Relaxed crystal structures

TiMoC2 (R-3m), relaxed in PBEsol:
{"group": "R-3m", "cell": {"a": 3.031, "c": 15.011}, "sites": [["Ti", "3a", 0, 0, 0], ["Mo", "3b", 0, 0, 0.5], ["C", "6c", 0, 0, 0.2512]]}
